Computed properties of Mg4AsPS (P-6m2)

Mg4AsPS was derived from Mg4P2S (P-6m2; itself a randomly generated crystal) by making a 2 + 2 superlattice of P and As (0001) planes (on the ordered crystal's own axes).

Method
The geometry is from PBEsol (VASP, 370 eV cutoff) under symmetry constraints. Single-point runs followed with the hybrid HSE06 (VASP). Values from the machine-learned potential MACE-MPA-0+D3(BJ) follow a separate relaxation.

Computing times, on virtual CPUs of a shared server
Method | k-points | One run
PBEsol (VASP) | 7×7×1 | 92 s on 1 CPU
HSE06 (VASP) | 4×4×1 | 5.7 min on 1 CPU
MACE-MPA-0+D3(BJ) | n/a | under 1 s on 1 CPU
One run is the wall time to compute the 14-atom cell from scratch, at fixed geometry with those k-points, plus any analysis of its bands, orbitals and charges, which differs between methods.

A machine-learned potential finds that this structure, once disturbed, distorts and gains at least 139 meV per atom. The formation energy's elemental references include orthorhombic P and the S8 molecule.

Structure
The crystal is hexagonal (P-6m2). Its primitive cell in POSCAR format:
Mg4AsPS
1.0
4.3938 0 0
-2.1969 3.8052 0
0 0 21.0414
Mg As P S
8 2 2 2
Direct
0.3333 0.6667 0.9961
0.3333 0.6667 0.5039
0.6667 0.3333 0.1291
0.6667 0.3333 0.6302
0.3333 0.6667 0.25
0.3333 0.6667 0.75
0.6667 0.3333 0.3709
0.6667 0.3333 0.8698
0.3333 0.6667 0.1122
0.3333 0.6667 0.3878
0.3333 0.6667 0.6165
0.3333 0.6667 0.8835
0.6667 0.3333 0.25
0.6667 0.3333 0.75

Properties
Method | Band gap (eV) | Formation energy (eV/atom) | Volume per atom (Å³) | Harmonic-mean electron mass (m_e)
PBEsol | 0.62 | −0.649 | 25.13 | 0.154
HSE06 | 1.38 | n/a | n/a | n/a
MACE-MPA-0+D3(BJ) | n/a | −0.674 | 24.51 | n/a

In PBEsol the gap is direct in this ordered cell; the valence edge is mainly As p.

Stability
At 0 K, PBEsol finds it unstable, with imaginary vibration at the zone centre (down to 25i cm⁻¹).